Relaxed crystal structures

SrSi2 (Pnma), relaxed in r2SCAN:
{"group": "Pnma", "cell": {"a": 8.564, "b": 6.504, "c": 11.151}, "sites": [["Sr", "4c", 0.0142, 0.25, 0.698], ["Sr", "4c", 0.8422, 0.25, 0.0941], ["Si", "4c", 0.4289, 0.25, 0.0875], ["Si", "4c", 0.2015, 0.25, 0.9601], ["Si", "8d", 0.1981, 0.0666, 0.1447]]}

K2Sr3Si8 (P-43m), relaxed in r2SCAN:
{"group": "P-43m", "cell": {"a": 9.137}, "sites": [["Sr", "3d", 0.5, 0, 0], ["Sr", "3c", 0, 0.5, 0.5], ["K", "4e", 0.6967, 0.6967, 0.6967], ["Si", "4e", 0.3295, 0.3295, 0.3295], ["Si", "12i", 0.2614, 0.2614, 0.0796]]}

K2Sr3Si8 (P1), no spin, relaxed in r2SCAN:
{"group": "P1", "cell": {"a": 9.022, "b": 9.55, "c": 8.989, "alpha": 89.32, "beta": 90.97, "gamma": 90.03}, "sites": [["Sr", "1a", 0.5, 0, 0], ["Sr", "1a", 0.0087, 0.5062, -0.016], ["Sr", "1a", 0.0002, 0.0311, 0.5187], ["Sr", "1a", 0.0061, 0.4862, 0.4983], ["Sr", "1a", 0.5452, 0.0151, 0.4592], ["Sr", "1a", 0.4951, 0.517, 0.0278], ["K", "1a", 0.6635, 0.671, 0.6382], ["K", "1a", 0.3566, 0.2863, 0.6586], ["K", "1a", 0.2238, 0.7553, 0.3168], ["K", "1a", 1.0042, 0.0073, -0.0017], ["Si", "1a", 0.2485, 0.3849, 0.2713], ["Si", "1a", 0.2684, 0.2522, 0.0475], ["Si", "1a", 0.4683, 0.2573, 0.2367], ["Si", "1a", 0.2394, 0.1322, 0.277], ["Si", "1a", 0.5827, 0.7498, 0.2609], ["Si", "1a", 0.7489, 0.7589, 0.0513], ["Si", "1a", 0.7796, 0.5902, 0.2526], ["Si", "1a", 0.8295, 0.8372, 0.2883], ["Si", "1a", 0.7455, 0.2803, 0.5539], ["Si", "1a", 0.9429, 0.2596, 0.7457], ["Si", "1a", 0.7064, 0.3481, 0.8048], ["Si", "1a", 0.7372, 0.105, 0.7509], ["Si", "1a", 0.2958, 0.6227, 0.7019], ["Si", "1a", 0.246, 0.7544, 0.9222], ["Si", "1a", 0.2982, 0.8744, 0.6944], ["Si", "1a", 0.0668, 0.7517, 0.724]]}

Sr3MgSi8 (P-3m1), relaxed in r2SCAN:
{"group": "P-3m1", "cell": {"a": 6.356, "c": 8.276}, "sites": [["Mg", "1a", 0, 0, 0], ["Sr", "1b", 0, 0, 0.5], ["Sr", "2d", "1/3", "2/3", 0.848], ["Si", "2d", "1/3", "2/3", 0.4445], ["Si", "6i", 0.2085, 0.7915, 0.2077]]}

Ba3Sr5Si16 (Pm), relaxed in r2SCAN:
{"group": "Pm", "cell": {"a": 8.716, "b": 6.597, "c": 11.31, "beta": 89.97}, "sites": [["Sr", "1a", 0.011, 0, 0.699], ["Sr", "1a", 0.5114, 0, 0.8029], ["Sr", "1b", 0.9905, 0.5, 0.3011], ["Sr", "1b", 0.4882, 0.5, 0.1991], ["Sr", "1a", 0.8456, 0, 0.0946], ["Ba", "1a", 0.3423, 0, 0.4045], ["Ba", "1b", 0.1604, 0.5, 0.9056], ["Ba", "1b", 0.6637, 0.5, 0.595], ["Si", "1a", 0.4241, 0, 0.0845], ["Si", "1a", 0.9305, 0, 0.4135], ["Si", "1b", 0.573, 0.5, 0.9176], ["Si", "1b", 0.0754, 0.5, 0.5847], ["Si", "1a", 0.1976, 0, 0.9621], ["Si", "1a", 0.703, 0, 0.5337], ["Si", "1b", 0.7973, 0.5, 0.0428], ["Si", "1b", 0.3015, 0.5, 0.4627], ["Si", "2c", 0.1979, 0.1811, 0.1441], ["Si", "2c", 0.7056, 0.181, 0.3512], ["Si", "2c", 0.799, 0.3181, 0.8606], ["Si", "2c", 0.3008, 0.3189, 0.6445]]}

Na2Ba2Sr5Si16 (P1), relaxed in r2SCAN:
{"group": "P1", "cell": {"a": 8.911, "b": 6.6, "c": 11.268, "alpha": 88.29, "beta": 89.12, "gamma": 89.19}, "sites": [["Sr", "1a", 0.011, 0, 0.699], ["Sr", "1a", 0.5078, 0.0165, 0.805], ["Sr", "1a", 0.9964, 0.5316, 0.3012], ["Sr", "1a", 0.5028, 0.5418, 0.2105], ["Sr", "1a", 0.8452, 0.0203, 0.0945], ["Ba", "1a", 0.3492, 0.0324, 0.4099], ["Ba", "1a", 0.6592, 0.5201, 0.599], ["Na", "1a", 0.2732, 0.6271, 0.9716], ["Na", "1a", 0.0762, 0.4342, 0.8398], ["Si", "1a", 0.4208, 0.0332, 0.0872], ["Si", "1a", 0.9303, 0.0259, 0.4181], ["Si", "1a", 0.5805, 0.545, 0.9283], ["Si", "1a", 0.0789, 0.5168, 0.5796], ["Si", "1a", 0.199, 0.0603, 0.9653], ["Si", "1a", 0.7041, 0.0224, 0.5384], ["Si", "1a", 0.8056, 0.5173, 0.0438], ["Si", "1a", 0.3078, 0.5324, 0.4692], ["Si", "1a", 0.2158, 0.2534, 0.1401], ["Si", "1a", 0.1857, 0.8956, 0.1586], ["Si", "1a", 0.7114, 0.2117, 0.3546], ["Si", "1a", 0.7121, 0.85, 0.3557], ["Si", "1a", 0.7764, 0.3288, 0.8665], ["Si", "1a", 0.8067, 0.6951, 0.8577], ["Si", "1a", 0.2977, 0.3289, 0.6472], ["Si", "1a", 0.292, 0.6882, 0.6593]]}

KNaBa2Sr5Si16 (P1), no spin, relaxed in r2SCAN:
{"group": "P1", "cell": {"a": 8.909, "b": 6.719, "c": 11.267, "alpha": 91.54, "beta": 90.15, "gamma": 89.39}, "sites": [["Sr", "1a", 0.011, 0, 0.699], ["Sr", "1a", 0.5083, 0.0353, 0.7817], ["Sr", "1a", 0.9914, 0.4975, 0.2984], ["Sr", "1a", 0.4798, 0.4954, 0.21], ["Sr", "1a", 0.8401, -0.0066, 0.0894], ["Ba", "1a", 0.3404, 0.0005, 0.4016], ["Ba", "1a", 0.6587, 0.5077, 0.5886], ["Na", "1a", 0.3832, 0.6645, 0.8968], ["K", "1a", 0.1111, 0.4741, 0.9094], ["Si", "1a", 0.4164, -0.0084, 0.0812], ["Si", "1a", 0.9258, 0.0004, 0.4128], ["Si", "1a", 0.5756, 0.3788, 0.9575], ["Si", "1a", 0.0732, 0.5143, 0.5853], ["Si", "1a", 0.1903, 0.9947, 0.9597], ["Si", "1a", 0.7031, 0.0029, 0.5331], ["Si", "1a", 0.7996, 0.4774, 0.0502], ["Si", "1a", 0.2951, 0.5027, 0.4633], ["Si", "1a", 0.1946, 0.1645, 0.1454], ["Si", "1a", 0.1953, 0.805, 0.1386], ["Si", "1a", 0.7039, 0.1773, 0.3511], ["Si", "1a", 0.7059, 0.8211, 0.3481], ["Si", "1a", 0.7991, 0.3041, 0.8585], ["Si", "1a", 0.7305, 0.6495, 0.8759], ["Si", "1a", 0.292, 0.3362, 0.6472], ["Si", "1a", 0.2946, 0.6927, 0.6439]]}

Na2Ba5Sr10Si32 (P1), relaxed in r2SCAN:
{"group": "P1", "cell": {"a": 8.798, "b": 13.168, "c": 11.321, "alpha": 89.22, "beta": 89.57, "gamma": 89.72}, "sites": [["Sr", "1a", 0.011, 0.994, 0.699], ["Sr", "1a", 0.0192, 0.5007, 0.7103], ["Sr", "1a", 0.5116, 0.9997, 0.8071], ["Sr", "1a", 0.515, 0.5012, 0.8127], ["Sr", "1a", 0.851, 0.0029, 0.0998], ["Sr", "1a", 0.8535, 0.5019, 0.1013], ["Sr", "1a", 0.9983, 0.2528, 0.3051], ["Sr", "1a", 0.5072, 0.2575, 0.2152], ["Sr", "1a", 0.9966, 0.7552, 0.3083], ["Sr", "1a", 0.4934, 0.7567, 0.2054], ["Ba", "1a", 0.347, 0.0048, 0.4085], ["Ba", "1a", 0.3518, 0.5039, 0.4172], ["Ba", "1a", 0.6664, 0.2518, 0.6032], ["Ba", "1a", 0.6676, 0.7515, 0.6022], ["Ba", "1a", 0.1652, 0.757, 0.9143], ["Na", "1a", 0.2743, 0.2834, 0.9829], ["Na", "1a", 0.0791, 0.2145, 0.8329], ["Si", "1a", 0.4272, 0.0053, 0.0865], ["Si", "1a", 0.2029, 0.0156, 0.9639], ["Si", "1a", 0.2092, 0.1033, 0.1466], ["Si", "1a", 0.1978, 0.9217, 0.1471], ["Si", "1a", 0.4284, 0.5055, 0.0957], ["Si", "1a", 0.2026, 0.5046, 0.9757], ["Si", "1a", 0.2078, 0.6007, 0.1533], ["Si", "1a", 0.2011, 0.4214, 0.1652], ["Si", "1a", 0.9329, 0.0006, 0.4178], ["Si", "1a", 0.7061, 0.0013, 0.5387], ["Si", "1a", 0.7125, 0.094, 0.3572], ["Si", "1a", 0.7087, 0.9128, 0.3564], ["Si", "1a", 0.9377, 0.5065, 0.4251], ["Si", "1a", 0.71, 0.5031, 0.5434], ["Si", "1a", 0.7128, 0.5952, 0.3596], ["Si", "1a", 0.7189, 0.4143, 0.3615], ["Si", "1a", 0.5831, 0.2636, 0.932], ["Si", "1a", 0.8116, 0.2512, 0.0474], ["Si", "1a", 0.7817, 0.1571, 0.8698], ["Si", "1a", 0.8103, 0.3417, 0.8647], ["Si", "1a", 0.0813, 0.2498, 0.5799], ["Si", "1a", 0.313, 0.2544, 0.4722], ["Si", "1a", 0.3018, 0.1562, 0.6497], ["Si", "1a", 0.2972, 0.337, 0.6599], ["Si", "1a", 0.5797, 0.7515, 0.925], ["Si", "1a", 0.8016, 0.7521, 0.0494], ["Si", "1a", 0.8049, 0.6603, 0.8689], ["Si", "1a", 0.8032, 0.8424, 0.8657], ["Si", "1a", 0.082, 0.7519, 0.5922], ["Si", "1a", 0.3068, 0.7539, 0.47], ["Si", "1a", 0.3058, 0.6617, 0.6528], ["Si", "1a", 0.305, 0.8428, 0.6509]]}

Na2Ba5Sr10Si32 (P1), relaxed in r2SCAN:
{"group": "P1", "cell": {"a": 8.737, "b": 13.329, "c": 11.248, "alpha": 90.64, "beta": 89.55, "gamma": 90.33}, "sites": [["Sr", "1a", 0.015, 0, 0.704], ["Sr", "1a", 0.0006, 0.499, 0.7087], ["Sr", "1a", 0.5122, -0.0036, 0.8076], ["Sr", "1a", 0.1379, 0.2429, 0.9188], ["Sr", "1a", 0.846, 0.0004, 0.1033], ["Sr", "1a", 0.8391, 0.5018, 0.0942], ["Sr", "1a", 0.9942, 0.2533, 0.3116], ["Sr", "1a", 0.489, 0.2501, 0.2139], ["Sr", "1a", 0.9856, 0.7535, 0.3032], ["Sr", "1a", 0.4866, 0.7541, 0.2045], ["Ba", "1a", 0.3412, 0.0039, 0.4127], ["Ba", "1a", 0.341, 0.5013, 0.4122], ["Ba", "1a", 0.6589, 0.2553, 0.6048], ["Ba", "1a", 0.6594, 0.7544, 0.5969], ["Ba", "1a", 0.1608, 0.7518, 0.9122], ["Na", "1a", 0.4544, 0.3827, 0.8808], ["Na", "1a", 0.5006, 0.5682, 0.7903], ["Si", "1a", 0.4262, 0.0003, 0.0926], ["Si", "1a", 0.2032, 0.0034, 0.968], ["Si", "1a", 0.2029, 0.0929, 0.1517], ["Si", "1a", 0.1953, 0.9134, 0.15], ["Si", "1a", 0.4245, 0.5146, 0.0837], ["Si", "1a", 0.1948, 0.5013, 0.9619], ["Si", "1a", 0.1892, 0.587, 0.1491], ["Si", "1a", 0.2102, 0.4082, 0.1424], ["Si", "1a", 0.9292, 0.0048, 0.4206], ["Si", "1a", 0.703, 0.0043, 0.5437], ["Si", "1a", 0.7053, 0.0941, 0.3616], ["Si", "1a", 0.704, 0.9148, 0.359], ["Si", "1a", 0.9291, 0.5043, 0.4186], ["Si", "1a", 0.6999, 0.5043, 0.5388], ["Si", "1a", 0.7052, 0.5913, 0.3541], ["Si", "1a", 0.7062, 0.4124, 0.3553], ["Si", "1a", 0.5856, 0.2091, 0.9466], ["Si", "1a", 0.8105, 0.241, 0.0579], ["Si", "1a", 0.817, 0.151, 0.8696], ["Si", "1a", 0.7835, 0.3294, 0.8764], ["Si", "1a", 0.0703, 0.25, 0.5993], ["Si", "1a", 0.2987, 0.2523, 0.4788], ["Si", "1a", 0.2966, 0.1649, 0.6622], ["Si", "1a", 0.2905, 0.3455, 0.66], ["Si", "1a", 0.5767, 0.762, 0.9233], ["Si", "1a", 0.7977, 0.7552, 0.0478], ["Si", "1a", 0.797, 0.6657, 0.864], ["Si", "1a", 0.8074, 0.8456, 0.8657], ["Si", "1a", 0.0674, 0.7619, 0.5839], ["Si", "1a", 0.2956, 0.7549, 0.4622], ["Si", "1a", 0.2804, 0.6641, 0.6417], ["Si", "1a", 0.2982, 0.8428, 0.6473]]}
